Relaxed structures from a DFT study of W(NtBu)2(NMe2)2 adsorbed on β-Si3N4(0001) with 6.0 OH and 6.0 NH per nm²

They can include metastable forms and reference structures, such as a clean host or a free molecule. Learned potentials proposed many of the starting structures, and made any amorphous part.

A slab (C12H66N64O9Si45W), relaxed in r2SCAN+rVV10 with the first 60 atoms held:
197
Lattice="13.1581 0 0 -6.5791 11.3953 0 0 0 32" pbc="T T F"
H 10.907 0.976 5
H 6.859 1.361 5
H 1.971 1.461 5
H 4.328 4.775 5
H 0.28 5.159 5
H 8.55 5.26 5
H -2.251 8.573 5
H 6.859 8.957 5
H 1.971 9.058 5
H 4.546 1.866 5.36
H -0.657 2.727 5.36
H 9.268 3.005 5.359
H -2.033 5.664 5.36
H 5.922 6.525 5.36
H 2.689 6.803 5.359
H 4.546 9.463 5.36
H -0.657 10.323 5.36
H -3.89 10.602 5.359
N 8.772 0 6.197
Si 10.487 0.212 6.197
Si 7.731 1.379 6.197
Si 1.52 2.207 6.197
N -0.203 2.392 6.197
N 4.609 2.426 6.197
N 8.752 2.779 6.197
N 2.193 3.798 6.197
Si 3.908 4.011 6.197
Si 1.152 5.177 6.197
Si 8.099 6.006 6.197
N -1.97 6.225 6.197
N 6.376 6.191 6.197
N 2.173 6.577 6.197
N -4.386 7.597 6.197
Si -2.672 7.809 6.197
Si 7.731 8.975 6.197
Si 1.52 9.804 6.197
N -0.203 9.989 6.197
N 4.609 10.023 6.197
N -4.406 10.375 6.197
N 4.386 0 7.649
N 10.985 1.02 7.649
N 1.97 1.372 7.649
N 6.782 1.406 7.649
Si 5.059 1.591 7.649
Si -1.152 2.42 7.649
Si 9.251 3.586 7.649
N -2.193 3.799 7.649
N 4.406 4.818 7.649
N 0.203 5.205 7.649
N 8.549 5.171 7.649
Si -1.52 5.389 7.649
Si 5.427 6.218 7.649
Si 2.672 7.384 7.649
N 4.386 7.597 7.649
N -2.173 8.617 7.649
N 1.97 8.969 7.649
N 6.782 9.003 7.649
Si 5.059 9.188 7.649
Si -1.152 10.017 7.649
Si -3.908 11.183 7.649
N 8.772 0 9.125
Si 10.494 0.194 9.098
Si 7.74 1.391 9.098
Si 1.508 2.209 9.1
N -0.219 2.392 9.1
N 4.614 2.415 9.098
N 8.769 2.788 9.098
N 2.187 3.8 9.119
Si 3.907 4.001 9.098
Si 1.158 5.191 9.096
Si 8.091 6.009 9.098
N -1.963 6.209 9.097
N 6.362 6.186 9.099
N 2.179 6.592 9.097
N -4.382 7.599 9.116
Si -2.664 7.799 9.102
Si 7.737 8.983 9.101
Si 1.5 9.807 9.099
N -0.224 10 9.103
N 4.614 10.002 9.102
N -4.399 10.389 9.1
N 4.387 4.806 10.548
N 0.215 5.233 10.548
N 8.564 5.184 10.538
N 6.793 8.98 10.544
N 10.997 0.988 10.552
N 1.956 1.388 10.557
N 6.8 1.434 10.551
Si 5.076 1.595 10.561
Si -1.162 2.397 10.56
Si 9.253 3.607 10.555
Si -1.508 5.388 10.559
Si 5.42 6.197 10.563
Si 2.665 7.407 10.555
N -2.156 8.592 10.556
N 1.934 8.974 10.553
Si 5.083 9.168 10.562
Si -1.174 10.011 10.567
Si -3.924 11.194 10.569
N 4.381 0.012 10.662
N -2.183 3.793 10.662
N 4.38 7.588 10.652
N 6.435 6.159 11.924
N -4.441 10.303 11.917
Si 10.472 0.209 12.016
Si 7.737 1.366 12.014
Si 1.539 2.215 12.015
N -0.169 2.413 11.977
N 4.567 2.459 11.972
N 8.773 2.732 11.96
Si 3.887 4.04 12.014
Si 1.147 5.174 12.008
Si 8.116 6.004 12.012
N -2.014 6.24 11.971
N 2.18 6.544 11.97
Si -2.694 7.833 12.03
Si 7.718 8.931 12.024
Si 1.529 9.816 12.021
N -0.173 10.032 11.973
N 4.564 10.03 11.963
N 8.771 0 12.164
N 2.176 3.808 12.156
N 8.775 7.58 12.156
H 4.086 1.822 12.605
H 9.546 2.64 12.617
H -0.465 3.163 12.601
H -2.518 5.619 12.605
H 2.983 6.418 12.588
H 4.132 9.402 12.639
H -0.483 10.746 12.633
H 5.938 6.268 12.8
H -4.028 10.613 12.788
H -0.609 5.785 13.126
H 11.867 1.411 13.156
H 6.012 1.986 13.187
H 8.426 4.219 13.225
H 1.883 8.006 13.168
H -1.29 8.995 13.223
O 10.963 1.077 13.312
O 2.085 1.332 13.276
O 6.752 1.366 13.317
O 4.35 4.95 13.278
O 0.148 5.187 13.306
O 8.629 5.164 13.322
O 2.031 8.959 13.32
H 6.07 9.61 13.275
O -2.185 8.64 13.352
O 6.778 8.954 13.357
H 2.253 1.734 14.157
H 3.9 4.765 14.17
H 4.108 0.207 14.295
H -1.086 3.337 14.718
H 0.058 1.99 14.961
H -4.86 10.969 15.021
H 3.566 6.866 15.225
C 4.426 0.168 15.338
H 1.932 6.209 15.396
H 5.24 0.879 15.482
C -0.496 2.785 15.456
H -1.776 10.556 15.529
H 5.498 5.457 15.63
N 3.487 4.827 15.755
C 2.94 6.187 15.818
N 2.775 1.827 16.004
H -0.801 5.4 15.98
C -4.474 10.889 16.038
N 0.409 3.696 16.136
H -1.197 2.328 16.166
H 5.272 3.789 16.178
C 4.871 4.802 16.245
H -4.128 9.864 16.185
C 3.255 0.479 16.276
W 2.272 3.433 16.591
H -5.293 11.087 16.733
C -0.314 4.798 16.756
H 2.909 6.579 16.844
H 4.933 5.133 17.29
H 0.364 5.446 17.314
H -1.083 4.425 17.443
C 3.728 0.382 17.726
H 4.545 1.082 17.909
H -2.501 10.766 17.94
N 2.482 3.646 18.319
H 2.909 0.624 18.407
C 2.564 3.764 19.748
H 3.319 5.794 19.654
H 4.728 3.677 19.767
H 1.554 5.685 19.752
H 3.944 2.113 20.023
H 0.44 3.43 20.017
H 1.418 1.957 20.103
C 2.489 5.252 20.111
C 3.886 3.177 20.248
C 1.383 3.014 20.373
H 2.541 5.385 21.193
H 3.975 3.309 21.329
H 1.413 3.096 21.462

A slab (C12H66N64O9Si45W), relaxed in r2SCAN+rVV10 with the first 60 atoms held:
197
Lattice="13.1581 0 0 -6.5791 11.3953 0 0 0 32" pbc="T T F"
H 10.907 0.976 5
H 6.859 1.361 5
H 1.971 1.461 5
H 4.328 4.775 5
H 0.28 5.159 5
H 8.55 5.26 5
H -2.251 8.573 5
H 6.859 8.957 5
H 1.971 9.058 5
H 4.546 1.866 5.36
H -0.657 2.727 5.36
H 9.268 3.005 5.359
H -2.033 5.664 5.36
H 5.922 6.525 5.36
H 2.689 6.803 5.359
H 4.546 9.463 5.36
H -0.657 10.323 5.36
H -3.89 10.602 5.359
N 8.772 0 6.197
Si 10.487 0.212 6.197
Si 7.731 1.379 6.197
Si 1.52 2.207 6.197
N -0.203 2.392 6.197
N 4.609 2.426 6.197
N 8.752 2.779 6.197
N 2.193 3.798 6.197
Si 3.908 4.011 6.197
Si 1.152 5.177 6.197
Si 8.099 6.006 6.197
N -1.97 6.225 6.197
N 6.376 6.191 6.197
N 2.173 6.577 6.197
N -4.386 7.597 6.197
Si -2.672 7.809 6.197
Si 7.731 8.975 6.197
Si 1.52 9.804 6.197
N -0.203 9.989 6.197
N 4.609 10.023 6.197
N -4.406 10.375 6.197
N 4.386 0 7.649
N 10.985 1.02 7.649
N 1.97 1.372 7.649
N 6.782 1.406 7.649
Si 5.059 1.591 7.649
Si -1.152 2.42 7.649
Si 9.251 3.586 7.649
N -2.193 3.799 7.649
N 4.406 4.818 7.649
N 0.203 5.205 7.649
N 8.549 5.171 7.649
Si -1.52 5.389 7.649
Si 5.427 6.218 7.649
Si 2.672 7.384 7.649
N 4.386 7.597 7.649
N -2.173 8.617 7.649
N 1.97 8.969 7.649
N 6.782 9.003 7.649
Si 5.059 9.188 7.649
Si -1.152 10.017 7.649
Si -3.908 11.183 7.649
N 8.772 0.001 9.125
Si 10.494 0.199 9.1
Si 7.74 1.392 9.098
Si 1.511 2.212 9.102
N -0.217 2.395 9.101
N 4.617 2.414 9.097
N 8.77 2.789 9.099
N 2.194 3.804 9.117
Si 3.914 3.999 9.097
Si 1.16 5.191 9.096
Si 8.084 6.006 9.099
N -1.966 6.206 9.098
N 6.358 6.19 9.1
N 2.183 6.593 9.101
N -4.384 7.593 9.119
Si -2.665 7.796 9.101
Si 7.739 8.981 9.095
Si 1.501 9.807 9.099
N -0.223 9.995 9.102
N 4.612 10.005 9.099
N -4.397 10.385 9.1
N 4.416 4.794 10.55
N 0.218 5.231 10.547
N 6.79 8.976 10.535
N 4.383 0.006 10.649
N 11 0.992 10.553
N 1.965 1.393 10.551
N 6.801 1.436 10.551
Si 5.075 1.587 10.559
Si -1.153 2.4 10.568
Si 9.254 3.603 10.56
N 8.521 5.168 10.55
Si -1.504 5.387 10.562
Si 5.414 6.205 10.562
Si 2.659 7.407 10.564
N -2.165 8.591 10.555
N 1.937 8.977 10.554
Si 5.079 9.175 10.557
Si -1.177 10.007 10.564
Si -3.923 11.2 10.567
N -2.184 3.794 10.664
N 4.378 7.593 10.663
N -4.447 10.324 11.923
Si 10.473 0.217 12.018
Si 7.735 1.368 12.014
Si 1.558 2.199 12.033
N -0.155 2.412 11.982
N 4.57 2.442 11.973
N 8.776 2.732 11.968
Si 3.89 4.02 12.013
Si 1.151 5.161 12.008
Si 8.113 6.009 12.018
N -2.024 6.241 11.962
N 6.406 6.211 11.974
N 2.172 6.541 11.975
Si -2.696 7.83 12.029
Si 7.729 8.954 12.005
Si 1.528 9.821 12.019
N -0.174 10.028 11.968
N 4.563 10.033 11.964
N 2.191 3.808 12.144
N 8.772 0.005 12.161
N 8.765 7.589 12.154
H 4.062 1.816 12.602
H 9.553 2.63 12.62
H -0.456 3.151 12.618
H -2.492 5.619 12.621
H 2.951 6.438 12.626
H 6.113 6.944 12.622
H 4.099 9.409 12.624
H -0.498 10.731 12.632
H -4.181 10.76 12.8
H 11.867 1.399 13.203
H 5.982 1.968 13.162
H 8.455 4.215 13.216
H 5.269 5.215 13.211
H -0.574 5.754 13.217
H 1.862 8.032 13.225
H -1.284 8.972 13.23
H 6.018 9.573 13.203
O 10.954 1.079 13.32
O 2.142 1.332 13.264
O 6.745 1.377 13.313
O 4.359 4.885 13.32
O 0.164 5.126 13.315
O 8.625 5.167 13.322
O 6.737 8.925 13.306
O 2.039 8.983 13.325
O -2.183 8.626 13.351
H 2.062 1.637 14.273
H -0.502 11.108 14.916
H 1.924 4.04 15.026
H -0.041 2.694 15.076
H -4.592 8.47 15.109
H -1.99 10.185 15.26
H 0.036 0.997 15.619
N 1.856 2.048 15.72
H 3.434 3.455 15.722
C -1.217 10.815 15.692
C 0.394 2.008 15.814
C 2.347 3.428 15.83
H 6.437 9.675 15.776
H 6.451 1.837 15.955
C -4.417 8.235 16.158
N 4.777 0.615 16.292
H -3.341 8.156 16.319
H 8.284 7.266 16.374
H -0.667 10.236 16.446
N -4.403 10.577 16.718
C 5.808 1.521 16.784
H 0.039 2.322 16.803
H 2.077 3.876 16.794
C 6.632 9.434 16.821
W 2.926 0.761 16.886
H 6.139 8.487 17.052
C -5.017 9.319 17.06
H 5.363 2.404 17.241
H 6.439 1.023 17.532
H 6.206 10.214 17.454
N 2.898 1.426 18.518
C -4.74 8.993 18.529
H -3.664 8.935 18.708
H 7.967 8.035 18.797
H -5.157 9.768 19.175
H 2.644 3.788 19.726
H 0.656 2.224 19.754
C 2.732 1.63 19.93
H 0.891 0.493 20.032
H 4.273 3.154 20.011
C 1.252 1.488 20.296
C 3.22 3.042 20.277
H 4.618 0.677 20.405
H -3.352 10.979 20.443
C 3.567 0.591 20.686
H 3.109 3.236 21.346
H 1.103 1.641 21.367
H 3.481 0.741 21.765

A slab (C12H66N64O9Si45W), relaxed in r2SCAN+rVV10 with the first 60 atoms held:
197
Lattice="13.1581 0 0 -6.5791 11.3953 0 0 0 32" pbc="T T F"
H 10.907 0.976 5
H 6.859 1.361 5
H 1.971 1.461 5
H 4.328 4.775 5
H 0.28 5.159 5
H 8.55 5.26 5
H -2.251 8.573 5
H 6.859 8.957 5
H 1.971 9.058 5
H 4.546 1.866 5.36
H -0.657 2.727 5.36
H 9.268 3.005 5.359
H -2.033 5.664 5.36
H 5.922 6.525 5.36
H 2.689 6.803 5.359
H 4.546 9.463 5.36
H -0.657 10.323 5.36
H -3.89 10.602 5.359
N 8.772 0 6.197
Si 10.487 0.212 6.197
Si 7.731 1.379 6.197
Si 1.52 2.207 6.197
N -0.203 2.392 6.197
N 4.609 2.426 6.197
N 8.752 2.779 6.197
N 2.193 3.798 6.197
Si 3.908 4.011 6.197
Si 1.152 5.177 6.197
Si 8.099 6.006 6.197
N -1.97 6.225 6.197
N 6.376 6.191 6.197
N 2.173 6.577 6.197
N -4.386 7.597 6.197
Si -2.672 7.809 6.197
Si 7.731 8.975 6.197
Si 1.52 9.804 6.197
N -0.203 9.989 6.197
N 4.609 10.023 6.197
N -4.406 10.375 6.197
N 4.386 0 7.649
N 10.985 1.02 7.649
N 1.97 1.372 7.649
N 6.782 1.406 7.649
Si 5.059 1.591 7.649
Si -1.152 2.42 7.649
Si 9.251 3.586 7.649
N -2.193 3.799 7.649
N 4.406 4.818 7.649
N 0.203 5.205 7.649
N 8.549 5.171 7.649
Si -1.52 5.389 7.649
Si 5.427 6.218 7.649
Si 2.672 7.384 7.649
N 4.386 7.597 7.649
N -2.173 8.617 7.649
N 1.97 8.969 7.649
N 6.782 9.003 7.649
Si 5.059 9.188 7.649
Si -1.152 10.017 7.649
Si -3.908 11.183 7.649
Si 10.487 0.202 9.102
Si 7.739 1.39 9.096
Si 1.51 2.212 9.095
N -0.217 2.394 9.099
N 4.617 2.411 9.098
N 8.76 2.791 9.097
N 2.195 3.803 9.118
Si 3.914 3.998 9.098
Si 1.159 5.19 9.103
Si 8.083 6.007 9.098
N -1.964 6.205 9.103
N 6.358 6.199 9.1
N 2.188 6.589 9.1
N -4.386 7.597 9.123
Si -2.664 7.791 9.098
Si 7.739 8.988 9.097
Si 1.503 9.804 9.097
N -0.223 9.99 9.1
N 4.613 10.008 9.102
N -4.394 10.389 9.1
N 2.188 11.393 9.117
N 1.988 1.395 10.537
N 6.797 1.428 10.548
N 1.939 8.968 10.548
N 6.797 9.025 10.548
N 10.97 1.004 10.552
Si 5.076 1.583 10.559
Si -1.161 2.398 10.564
Si 9.247 3.603 10.558
N 10.962 3.794 10.65
N 4.425 4.792 10.55
N 0.223 5.227 10.557
N 8.517 5.172 10.551
Si -1.498 5.376 10.568
Si 5.415 6.208 10.562
Si 2.665 7.398 10.565
N -2.165 8.586 10.552
Si 5.075 9.192 10.57
Si -1.168 9.997 10.561
Si -3.912 11.208 10.558
N 4.386 7.602 10.667
N -2.191 11.39 10.661
N -0.138 2.389 11.918
Si 10.476 0.238 12.03
Si 7.733 1.358 12.009
Si 1.538 2.224 12.004
N 4.574 2.435 11.971
N 8.759 2.735 11.971
Si 3.901 4.016 12.015
Si 1.146 5.146 12.034
Si 8.115 6.014 12.017
N -2.014 6.237 11.972
N 6.411 6.224 11.971
N 2.185 6.524 11.969
Si -2.688 7.812 12.018
Si 7.733 8.958 12.007
Si 1.528 9.814 12.007
N -0.176 10.014 11.97
N 4.566 10.047 11.982
N -4.406 10.336 11.965
N 2.187 11.389 12.14
N 2.207 3.799 12.151
N 8.771 7.596 12.152
H 4.087 1.815 12.618
H 9.553 2.613 12.603
H -2.461 5.611 12.641
H 2.957 6.433 12.629
H 6.109 6.947 12.624
H 4.094 9.421 12.635
H -3.64 10.254 12.632
H -0.476 10.739 12.621
H -0.647 2.43 12.794
H 1.807 0.453 13.243
H 6.011 1.958 13.209
H 8.466 4.214 13.191
H 5.289 5.204 13.216
H 1.876 8.018 13.205
H -1.315 9.005 13.226
O 10.951 1.167 13.265
O 6.75 1.334 13.318
O 2.046 1.392 13.32
O 4.384 4.865 13.323
O 8.623 5.168 13.319
H -0.536 5.789 13.267
O -2.227 8.683 13.323
O 6.754 8.909 13.314
O 2.031 8.974 13.315
H 6.03 9.556 13.273
O 0.204 5.17 13.361
H 10.88 0.856 14.255
H 4.499 7.667 14.365
H 8.622 0.707 15.143
H -4.096 11.154 15.174
C 4.078 7.444 15.35
H 6.837 7.383 15.325
H -5.211 9.764 15.273
H 3.897 6.37 15.409
H 3.129 7.975 15.442
H 2.713 10.48 15.376
H 9.985 2.646 15.484
C 9.276 0.097 15.777
N 10.633 0.661 15.783
C -4.789 10.603 15.821
H 1.801 1.896 16.087
C 10.599 2.069 16.189
H 11.604 2.498 16.171
N 0.738 0.098 16.293
C 6.387 7.158 16.293
N 5.283 9.307 16.286
H 6.234 6.078 16.369
C 5.05 7.892 16.444
H -4.201 10.218 16.665
H 8.846 0.075 16.787
W 5.491 10.987 16.756
C 1.294 1.317 16.867
H 7.081 7.468 17.076
H 10.181 2.192 17.195
H 0.509 1.94 17.3
H 2.017 1.083 17.66
C 4.442 7.613 17.819
H 4.261 6.543 17.944
H 3.494 8.143 17.929
N 5.229 11.301 18.47
H 5.119 7.948 18.606
H 2.905 11.189 19.789
H 3.695 9.609 19.904
C 5.067 11.286 19.895
H 10.866 1.914 19.958
H -0.533 1.812 20.131
H 6.21 9.464 20.159
H -5.982 10.943 20.25
C 3.725 10.64 20.256
C 11.68 1.339 20.402
C 6.219 10.493 20.52
H 3.575 10.645 21.338
H 11.574 1.368 21.489
H 6.133 10.483 21.609

A slab (C12H66N64O9Si45W), relaxed in r2SCAN+rVV10 with the first 60 atoms held:
197
Lattice="13.1581 0 0 -6.5791 11.3953 0 0 0 32" pbc="T T F"
H 10.907 0.976 5
H 6.859 1.361 5
H 1.971 1.461 5
H 4.328 4.775 5
H 0.28 5.159 5
H 8.55 5.26 5
H -2.251 8.573 5
H 6.859 8.957 5
H 1.971 9.058 5
H 4.546 1.866 5.36
H -0.657 2.727 5.36
H 9.268 3.005 5.359
H -2.033 5.664 5.36
H 5.922 6.525 5.36
H 2.689 6.803 5.359
H 4.546 9.463 5.36
H -0.657 10.323 5.36
H -3.89 10.602 5.359
N 8.772 0 6.197
Si 10.487 0.212 6.197
Si 7.731 1.379 6.197
Si 1.52 2.207 6.197
N -0.203 2.392 6.197
N 4.609 2.426 6.197
N 8.752 2.779 6.197
N 2.193 3.798 6.197
Si 3.908 4.011 6.197
Si 1.152 5.177 6.197
Si 8.099 6.006 6.197
N -1.97 6.225 6.197
N 6.376 6.191 6.197
N 2.173 6.577 6.197
N -4.386 7.597 6.197
Si -2.672 7.809 6.197
Si 7.731 8.975 6.197
Si 1.52 9.804 6.197
N -0.203 9.989 6.197
N 4.609 10.023 6.197
N -4.406 10.375 6.197
N 4.386 0 7.649
N 10.985 1.02 7.649
N 1.97 1.372 7.649
N 6.782 1.406 7.649
Si 5.059 1.591 7.649
Si -1.152 2.42 7.649
Si 9.251 3.586 7.649
N -2.193 3.799 7.649
N 4.406 4.818 7.649
N 0.203 5.205 7.649
N 8.549 5.171 7.649
Si -1.52 5.389 7.649
Si 5.427 6.218 7.649
Si 2.672 7.384 7.649
N 4.386 7.597 7.649
N -2.173 8.617 7.649
N 1.97 8.969 7.649
N 6.782 9.003 7.649
Si 5.059 9.188 7.649
Si -1.152 10.017 7.649
Si -3.908 11.183 7.649
N 8.771 0 9.124
Si 10.493 0.195 9.099
Si 7.74 1.392 9.099
Si 1.503 2.208 9.096
N -0.222 2.393 9.101
N 4.613 2.413 9.101
N 8.767 2.791 9.1
N 2.188 3.796 9.118
Si 3.908 4.002 9.104
Si 1.159 5.188 9.097
Si 8.089 6.009 9.096
N -1.962 6.21 9.099
N 6.362 6.192 9.102
N 2.182 6.589 9.097
N -4.385 7.601 9.12
Si -2.665 7.797 9.099
Si 7.738 8.987 9.101
Si 1.504 9.805 9.097
N -0.221 9.997 9.099
N 4.614 10.003 9.102
N -4.392 10.387 9.097
N 1.94 1.37 10.545
N 0.219 5.226 10.549
N 8.567 5.191 10.537
N 1.937 8.97 10.548
N 10.993 0.989 10.553
N 6.799 1.434 10.552
Si 5.078 1.597 10.565
Si -1.166 2.399 10.563
Si 9.251 3.61 10.558
N 4.39 4.802 10.557
Si -1.502 5.385 10.561
Si 5.419 6.195 10.569
Si 2.667 7.399 10.559
N -2.159 8.593 10.551
N 6.799 9.023 10.555
Si 5.079 9.173 10.566
Si -1.166 10.007 10.561
Si -3.911 11.196 10.559
N 4.387 0.007 10.662
N -2.187 3.795 10.663
N 4.382 7.591 10.65
N 6.436 6.174 11.928
Si 10.468 0.214 12.019
Si 7.733 1.366 12.018
Si 1.531 2.211 12.006
N -0.173 2.409 11.973
N 4.565 2.45 11.979
N 8.765 2.736 11.965
Si 3.895 4.04 12.037
Si 1.152 5.154 12.012
Si 8.115 6.013 12.008
N -2.006 6.242 11.973
N 2.18 6.531 11.972
Si -2.686 7.82 12.018
Si 7.723 8.948 12.029
Si 1.532 9.814 12.012
N -0.171 10.026 11.969
N 4.561 10.033 11.969
N -4.388 10.319 11.959
N 2.184 3.788 12.143
N 8.768 0 12.157
N -4.381 7.595 12.158
H 4.075 1.817 12.611
H 9.539 2.642 12.623
H -0.472 3.135 12.624
H -2.489 5.62 12.622
H 2.972 6.41 12.608
H 4.112 9.406 12.636
H -3.615 10.223 12.617
H -0.472 10.747 12.624
H 5.923 6.172 12.805
H 1.879 0.412 13.2
H 11.847 1.399 13.228
H 6.006 1.976 13.197
H 8.435 4.223 13.209
H -0.571 5.757 13.212
H 1.895 8.002 13.162
H -1.301 9.004 13.227
H 6.032 9.622 13.23
O 10.934 1.08 13.323
O 2.052 1.365 13.308
O 6.744 1.351 13.319
O 4.354 4.951 13.293
O 0.165 5.128 13.316
O 8.636 5.169 13.311
O -2.215 8.685 13.322
O 2.04 8.956 13.304
O 6.777 9.011 13.35
H 4.103 4.66 14.273
H 4.03 2.211 14.948
H 7.552 6.703 14.896
H 1.971 3.352 14.986
H 5.967 7.441 15.188
H 3.527 9.156 15.335
H 1.852 5.012 15.599
H 1.455 7.694 15.584
H 5.492 2.929 15.662
N 3.777 4.162 15.707
C 6.837 7.001 15.667
C 4.408 2.839 15.765
C 2.313 4.04 15.764
H 8.29 4.848 16.242
H 7.316 7.77 16.288
C 3.521 9.335 16.411
N 6.46 5.845 16.471
H 2.947 10.244 16.599
H 4.189 2.325 16.709
H 1.98 3.651 16.735
C 1.462 7.907 16.653
N 3.675 6.969 16.845
H 0.85 8.795 16.827
H 4.546 9.49 16.752
C 7.625 5.187 17.044
W 4.623 5.494 16.996
C 2.895 8.141 17.142
H 1.015 7.063 17.182
H 7.327 4.33 17.646
H 8.191 5.883 17.677
N 4.612 4.741 18.59
C 2.897 8.394 18.652
H 2.311 9.285 18.89
H 3.917 8.541 19.009
H 2.465 7.541 19.179
H 2.47 3.449 19.547
H 4.735 2.332 19.717
H 2.308 5.178 19.883
C 4.345 4.45 19.972
H 6.154 3.275 20.194
C 2.837 4.268 20.168
C 5.08 3.156 20.343
H 4.333 6.528 20.579
H 5.922 5.756 20.677
C 4.854 5.606 20.839
H 2.608 4.042 21.212
H 4.9 2.898 21.39
H 4.687 5.394 21.897

A slab (C12H66N64O9Si45W), relaxed in r2SCAN+rVV10 with the first 60 atoms held:
197
Lattice="13.1581 0 0 -6.5791 11.3953 0 0 0 32" pbc="T T F"
H 10.907 0.976 5
H 6.859 1.361 5
H 1.971 1.461 5
H 4.328 4.775 5
H 0.28 5.159 5
H 8.55 5.26 5
H -2.251 8.573 5
H 6.859 8.957 5
H 1.971 9.058 5
H 4.546 1.866 5.36
H -0.657 2.727 5.36
H 9.268 3.005 5.359
H -2.033 5.664 5.36
H 5.922 6.525 5.36
H 2.689 6.803 5.359
H 4.546 9.463 5.36
H -0.657 10.323 5.36
H -3.89 10.602 5.359
N 8.772 0 6.197
Si 10.487 0.212 6.197
Si 7.731 1.379 6.197
Si 1.52 2.207 6.197
N -0.203 2.392 6.197
N 4.609 2.426 6.197
N 8.752 2.779 6.197
N 2.193 3.798 6.197
Si 3.908 4.011 6.197
Si 1.152 5.177 6.197
Si 8.099 6.006 6.197
N -1.97 6.225 6.197
N 6.376 6.191 6.197
N 2.173 6.577 6.197
N -4.386 7.597 6.197
Si -2.672 7.809 6.197
Si 7.731 8.975 6.197
Si 1.52 9.804 6.197
N -0.203 9.989 6.197
N 4.609 10.023 6.197
N -4.406 10.375 6.197
N 4.386 0 7.649
N 10.985 1.02 7.649
N 1.97 1.372 7.649
N 6.782 1.406 7.649
Si 5.059 1.591 7.649
Si -1.152 2.42 7.649
Si 9.251 3.586 7.649
N -2.193 3.799 7.649
N 4.406 4.818 7.649
N 0.203 5.205 7.649
N 8.549 5.171 7.649
Si -1.52 5.389 7.649
Si 5.427 6.218 7.649
Si 2.672 7.384 7.649
N 4.386 7.597 7.649
N -2.173 8.617 7.649
N 1.97 8.969 7.649
N 6.782 9.003 7.649
Si 5.059 9.188 7.649
Si -1.152 10.017 7.649
Si -3.908 11.183 7.649
N 8.771 -0.001 9.118
Si 10.492 0.198 9.098
Si 7.739 1.389 9.097
Si 1.505 2.209 9.1
N -0.221 2.396 9.101
N 4.613 2.408 9.1
N 8.765 2.79 9.099
N 2.193 3.799 9.119
Si 3.913 3.997 9.098
Si 1.162 5.19 9.097
Si 8.084 6.008 9.097
N -1.967 6.206 9.099
N 6.359 6.196 9.099
N 2.188 6.59 9.1
N -4.385 7.597 9.118
Si -2.665 7.795 9.098
Si 7.741 8.988 9.096
Si 1.504 9.806 9.098
N -0.222 9.995 9.102
N 4.614 10.006 9.101
N -4.394 10.39 9.103
N 10.993 0.995 10.548
N 6.797 1.425 10.548
N 4.415 4.796 10.547
N 0.219 5.229 10.545
N 8.523 5.172 10.547
N 1.942 8.972 10.549
N 6.8 9.021 10.544
N 1.944 1.38 10.555
Si 5.076 1.587 10.565
Si -1.164 2.402 10.566
Si 9.245 3.603 10.562
Si -1.501 5.383 10.56
Si 5.415 6.205 10.563
Si 2.667 7.404 10.564
N -2.163 8.591 10.55
Si 5.08 9.187 10.566
Si -1.166 10.003 10.567
Si -3.919 11.202 10.572
N 4.382 0 10.669
N -2.193 3.796 10.662
N 4.387 7.599 10.665
Si 10.468 0.224 12.015
Si 7.731 1.357 12.012
Si 1.536 2.223 12.02
N -0.166 2.415 11.971
N 4.569 2.45 11.966
N 8.755 2.734 11.968
Si 3.89 4.024 12.014
Si 1.149 5.163 12.013
Si 8.116 6.011 12.014
N -2.015 6.237 11.966
N 6.413 6.212 11.968
N 2.178 6.535 11.97
Si -2.688 7.816 12.015
Si 7.73 8.948 12.009
Si 1.536 9.813 12.017
N -0.169 10.013 11.973
N 4.574 10.048 11.971
N -4.416 10.332 11.976
N 2.192 3.806 12.143
N -4.384 7.592 12.137
N 2.193 11.394 12.134
H 4.124 1.83 12.643
H 9.524 2.64 12.631
H -0.484 3.111 12.645
H -2.486 5.616 12.624
H 2.947 6.441 12.634
H 6.111 6.929 12.629
H 4.122 9.427 12.641
H -0.477 10.721 12.64
H -3.662 10.266 12.659
H 8.451 4.234 13.246
H 5.267 5.202 13.242
H -0.583 5.762 13.2
O 10.894 1.103 13.323
O 6.77 1.303 13.328
O 2.07 1.435 13.346
H 11.826 1.369 13.317
H 6.047 1.948 13.307
O 4.349 4.894 13.317
O 0.153 5.134 13.303
O 8.641 5.183 13.319
H 1.873 8.037 13.251
O -2.229 8.67 13.326
O 6.745 8.862 13.307
H -1.315 8.991 13.253
O 2.061 8.987 13.323
H 6.048 9.534 13.304
H 1.854 0.493 13.366
H 4.188 0.095 14.267
H 6.717 11.036 14.826
H 4.657 2.483 14.95
H 2.276 4.265 15.157
H 0.15 2.892 15.309
C -2.28 11.187 15.325
H 5.158 10.42 15.431
H -1.248 10.825 15.442
H -2.963 10.362 15.518
C 6.041 11.014 15.685
H 1.437 5.692 15.791
H 7.806 8.884 15.773
H 12.298 0.639 15.891
H 5.945 1.747 15.94
C 4.888 2.041 15.934
H -0.725 4.315 15.907
C 1.989 4.791 16.069
N 4.03 0.903 16.207
C -0.132 3.448 16.206
H 6.258 8.367 16.449
H 2.898 5.082 16.599
C 7.151 8.966 16.641
H 4.742 2.826 16.676
H -0.741 2.802 16.842
C 6.775 10.43 16.897
C 1.129 3.884 16.958
N -5.177 11.171 17.135
N 1.909 2.731 17.308
W 2.533 1.091 17.473
H 7.667 8.556 17.511
H 0.148 5.51 18.009
H 4.953 9.968 17.987
C 5.878 10.53 18.135
C 0.742 4.623 18.243
H 12.206 0.178 18.333
H 1.637 4.939 18.783
H 0.158 3.971 18.895
H 6.396 10.13 19.008
H -3.451 10.211 19.243
N 3.134 0.915 19.333
H 3.176 2.958 19.79
C -3.235 11.013 19.948
C 3.378 2 20.263
H -2.196 10.902 20.287
H 4.42 1.993 20.611
H -3.887 10.886 20.824
H 2.736 1.904 21.15
